Relaxed structures from a DFT study of interstitial F in amorphous In-Ga-Zn oxide (In:Ga:Zn = 1:4:1)

They can include metastable forms and reference structures, such as a clean host or a free molecule. Learned potentials proposed many of the starting structures, and made any amorphous part.

A periodic cell (FGa48In12O102Zn12, charge -1), relaxed in r2SCAN:
175
Lattice="12.821 0 0 0 12.821 0 0 0 12.821" pbc="T T T"
O 10.838 1.567 0.162
O 6.06 4.957 0.162
O 11.808 11.318 0.246
Ga 4.453 1.282 0.361
O 0.282 7.771 0.502
O 10.416 8.891 0.537
In 3.64 11.198 0.472
Ga 12.656 1.586 0.56
O 6.249 1.895 0.565
O 8.779 3.773 0.59
O 1.436 4.878 0.63
In 4.532 6.326 0.726
O 2.794 7.417 0.786
O 10.672 6.181 0.868
Zn 7.684 7.356 0.878
Ga 6.94 3.57 0.975
O 7.67 9.308 1.174
O 1.682 10.386 1.224
O 3.424 2.761 1.287
O 0.68 0.197 1.416
Ga 7.379 0.538 1.366
Ga 11.567 7.709 1.572
O 3.791 0.123 1.718
Ga 9.527 5.059 1.759
O 5.917 7.476 1.848
Ga 1.487 8.619 1.774
Ga 9.341 9.699 1.799
Ga 0.073 11.243 1.825
Zn 10.004 2.223 1.882
O 12.718 2.929 1.939
O 4.506 10.129 2.102
Ga 0.537 4.674 2.23
Ga 6.129 9.295 2.244
Zn 2.269 0.961 2.446
O 12.422 9.238 2.446
O 8.276 1.69 2.473
O 8.288 6.231 2.459
O 6.535 12.347 2.614
O 9.411 11.288 2.71
O 6.615 3.846 2.776
O 4.224 5.506 2.822
O 12.518 6.262 2.793
O 10.349 3.931 2.903
Zn 6.258 5.724 3.035
O 10.968 1.038 3.081
Zn 3.484 3.66 3.064
O 10.046 8.525 3.161
Ga 12.42 2.024 3.538
O 1.877 8.112 3.542
O 1.668 4.316 3.611
O 12.168 11.443 3.624
Zn 5.146 0.584 3.657
Ga 7.775 11.525 3.704
O 6.987 9.832 3.834
Ga 3.836 10.449 3.813
Ga 7.534 2.638 3.868
O 1.085 1.06 3.964
O 3.661 1.917 4.028
Ga 11.381 9.649 4.041
O 2.079 11.005 4.143
Ga 10.479 12.426 4.124
In 3.403 6.876 4.187
In 8.753 7.166 4.284
Ga 12.229 6.731 4.529
O 4.379 8.761 4.507
O 6.582 6.633 4.698
O 4.729 11.785 4.694
O 6.416 1.603 4.833
Ga 10.343 4.179 4.756
O 10.491 6.1 4.757
O 8.745 12.561 4.863
O 12.013 3.107 4.996
O 8.602 3.537 5.048
Ga 0.69 12.325 4.953
O 12.315 8.438 5.152
In 1.38 9.411 5.276
Zn 1.077 4.286 5.437
In 6.252 8.75 5.547
O 10.516 10.448 5.521
O 11.629 0.229 5.631
Ga 2.901 1.612 5.673
O 2.681 5.851 5.854
O 8.288 8.368 5.854
O 0.065 5.973 6.175
Ga 6.177 5.798 6.332
O 0.423 11.014 6.347
O 1.591 0.526 6.353
Zn 5.736 2.424 6.433
O 5.105 4.31 6.411
Ga 11.548 1.921 6.544
O 2.336 3.213 6.495
Ga 4.832 11.947 6.512
O 10.454 4.326 6.668
O 2.448 8.411 6.736
In 8.308 0.41 6.85
O 4.336 1.034 6.82
O 9.768 1.88 6.947
O 7.802 5.339 6.943
O 5.327 7.287 7.003
O 5.253 9.947 7.02
Ga 11.383 11.533 6.967
O 6.595 12.136 7.019
Ga 8.765 3.523 7.051
In 9.787 9.047 7.066
F 3.101 11.367 7.058
Ga 3.462 4.59 7.21
Ga 11.312 5.79 7.279
Ga 1.521 6.869 7.262
O 7.292 2.386 7.636
Ga 4.104 8.555 7.572
O 12.643 2.679 7.755
O 10.035 7.015 7.842
O 9.701 11.966 7.787
Ga 1.37 12.235 7.84
O 11.303 9.985 8.193
O 12.358 12.687 8.194
Zn 1.71 2.473 8.311
O 2.529 5.785 8.372
O 0.354 7.807 8.449
Ga 8.61 5.936 8.478
O 8.318 9.659 8.454
In 6.42 10.802 8.688
Zn 4.3 0.888 8.847
O 12.069 5.289 8.84
O 3.583 3.517 8.87
O 8.799 4.147 8.988
Ga 0.063 9.533 8.986
O 1.429 10.759 9.005
O 2.275 0.737 9.153
O 4.671 11.84 9.214
Ga 12.121 3.563 9.38
O 3.818 8.765 9.35
Ga 7.276 3.002 9.46
Ga 9.313 11.224 9.485
Ga 11.601 0.478 9.732
O 7.656 6.875 9.718
O 7.68 12.081 9.738
O 5.666 1.832 9.876
O 1.077 3.487 9.944
O 11.055 2.198 9.962
Ga 2.21 4.936 10.002
Zn 12.489 6.758 9.991
Ga 8.073 8.641 10.026
In 3.191 10.751 10.096
O 6.168 4.375 10.225
O 6.443 9.411 10.349
Ga 4.569 3.303 10.449
O 10.433 12.197 10.592
O 9.378 9.721 10.787
O 8.059 2.111 10.877
O 1.338 6.343 10.874
Ga 4.909 8.571 10.863
O 12.535 9.827 10.871
O 0.101 0.255 11.005
Ga 1.895 0.953 11.038
O 11.002 7.437 10.978
In 6.832 0.379 11.223
O 10.852 4.572 11.275
Ga 6.723 5.81 11.272
O 3.408 4.544 11.455
O 3.553 1.933 11.571
In 9.813 2.861 11.552
O 5.327 7.007 11.644
Ga 10.936 9.178 11.61
Ga 0.319 11.392 11.739
O 2.195 11.918 11.691
O 3.881 9.744 11.812
Ga 10.143 6.103 11.889
O 8.303 6.417 12.16
O 1.142 2.203 12.283
O 5.174 12.544 12.337
Zn 10.204 12.468 12.523
Ga 1.457 6.555 12.646
Ga 2.459 3.432 12.676
O 8.304 12.691 12.793

A periodic cell (FGa48In12O102Zn12, charge -1), relaxed in HSE06:
175
Lattice="12.821 0 0 0 12.821 0 0 0 12.821" pbc="T T T"
O 10.84 1.583 0.163
O 6.045 4.979 0.181
O 11.825 11.339 0.248
Ga 4.453 1.273 0.352
O 0.291 7.752 0.512
O 10.43 8.915 0.53
In 3.642 11.193 0.466
Ga 12.657 1.597 0.56
O 6.235 1.912 0.583
O 8.759 3.788 0.594
O 1.435 4.867 0.636
In 4.542 6.36 0.742
O 2.795 7.407 0.777
O 10.643 6.206 0.882
Zn 7.684 7.36 0.892
Ga 6.926 3.587 0.983
O 7.681 9.312 1.188
O 1.686 10.384 1.235
O 3.41 2.751 1.289
O 0.677 0.216 1.424
Ga 7.371 0.56 1.367
Ga 11.568 7.716 1.564
O 3.771 0.113 1.681
Ga 9.512 5.063 1.761
Ga 1.479 8.618 1.777
Ga 9.353 9.698 1.801
Ga 0.086 11.26 1.819
Zn 10.007 2.224 1.894
O 12.704 2.928 1.945
O 5.918 7.494 1.856
O 4.518 10.143 2.102
Ga 0.535 4.666 2.232
Ga 6.136 9.31 2.247
Zn 2.277 0.972 2.446
O 12.424 9.227 2.441
O 8.271 1.709 2.472
O 8.287 6.24 2.473
O 6.548 12.367 2.623
O 9.418 11.278 2.719
O 6.612 3.861 2.782
O 4.222 5.53 2.838
O 12.519 6.247 2.8
O 10.334 3.939 2.902
Zn 6.256 5.738 3.049
O 10.967 1.026 3.086
Zn 3.486 3.667 3.054
O 10.054 8.526 3.157
Ga 12.421 2.009 3.538
O 1.893 8.118 3.538
O 1.665 4.293 3.603
O 12.177 11.433 3.617
Zn 5.163 0.591 3.686
Ga 7.783 11.526 3.696
O 6.975 9.849 3.837
Ga 3.846 10.448 3.814
Ga 7.534 2.656 3.867
O 1.08 1.047 3.968
O 3.655 1.909 4.029
Ga 11.39 9.647 4.034
Ga 10.485 12.415 4.128
In 3.404 6.892 4.196
O 2.093 10.992 4.158
In 8.765 7.171 4.284
Ga 12.22 6.73 4.527
O 4.389 8.76 4.507
O 6.599 6.637 4.712
O 4.73 11.786 4.7
O 6.42 1.629 4.835
Ga 10.337 4.175 4.753
O 10.488 6.099 4.76
O 8.751 12.545 4.869
O 11.991 3.092 4.984
O 8.601 3.543 5.05
Ga 0.698 12.316 4.956
O 12.334 8.437 5.131
In 1.385 9.408 5.274
Zn 1.116 4.318 5.433
In 6.26 8.749 5.543
O 10.529 10.439 5.52
O 11.63 0.218 5.633
Ga 2.906 1.607 5.678
O 2.676 5.853 5.847
O 8.296 8.388 5.83
O 0.06 5.98 6.177
Ga 6.178 5.806 6.339
O 0.43 11.01 6.34
O 1.604 0.513 6.354
Zn 5.744 2.43 6.447
O 5.103 4.323 6.426
Ga 11.532 1.922 6.518
O 2.343 3.21 6.497
Ga 4.842 11.949 6.512
O 10.449 4.322 6.661
O 2.451 8.406 6.729
In 8.319 0.397 6.844
O 4.341 1.035 6.821
O 9.758 1.874 6.932
O 7.791 5.335 6.955
O 5.325 7.298 6.993
O 5.272 9.948 7.014
Ga 11.387 11.522 6.965
O 6.594 12.157 7.043
Ga 8.761 3.52 7.052
In 9.777 9.052 7.064
F 3.119 11.367 7.066
Ga 3.462 4.59 7.217
Ga 11.303 5.785 7.272
Ga 1.518 6.875 7.269
O 7.298 2.385 7.646
Ga 4.11 8.568 7.564
O 12.632 2.646 7.742
O 10.026 7.012 7.818
O 9.702 11.959 7.79
Ga 1.366 12.231 7.842
O 11.311 9.967 8.168
O 12.358 12.663 8.201
Zn 1.707 2.461 8.302
O 2.517 5.778 8.365
O 8.31 9.663 8.439
Ga 8.612 5.932 8.477
O 0.362 7.802 8.466
In 6.418 10.808 8.691
O 12.029 5.273 8.841
Zn 4.306 0.87 8.854
O 3.583 3.532 8.877
O 8.795 4.146 8.98
Ga 0.06 9.53 8.983
O 1.432 10.748 8.999
O 2.274 0.732 9.154
O 4.668 11.825 9.222
Ga 12.123 3.542 9.345
O 3.822 8.771 9.341
Ga 7.279 3.003 9.466
Ga 9.308 11.228 9.488
Ga 11.6 0.479 9.728
O 7.672 6.872 9.72
O 7.673 12.062 9.759
O 5.666 1.835 9.882
O 1.069 3.485 9.914
O 11.059 2.199 9.968
Ga 2.213 4.92 9.995
Zn 12.487 6.731 9.995
Ga 8.065 8.642 10.002
In 3.186 10.745 10.091
O 6.174 4.367 10.253
O 6.439 9.402 10.327
Ga 4.569 3.298 10.45
O 10.431 12.202 10.588
O 9.381 9.708 10.757
O 8.068 2.106 10.874
O 1.334 6.313 10.882
Ga 4.907 8.575 10.854
O 12.52 9.832 10.862
O 0.103 0.25 10.992
Ga 1.895 0.941 11.038
O 11.001 7.424 10.988
In 6.846 0.38 11.228
O 10.817 4.577 11.304
Ga 6.712 5.815 11.284
O 3.398 4.518 11.448
O 3.549 1.916 11.573
In 9.812 2.862 11.552
O 5.32 7.016 11.645
Ga 10.927 9.165 11.593
Ga 0.309 11.392 11.726
O 2.186 11.904 11.681
O 3.89 9.757 11.8
Ga 10.121 6.108 11.903
O 8.286 6.427 12.165
O 1.136 2.202 12.271
O 5.2 12.549 12.339
Zn 10.208 12.487 12.519
Ga 1.461 6.54 12.648
Ga 2.455 3.421 12.677
O 8.303 12.711 12.803
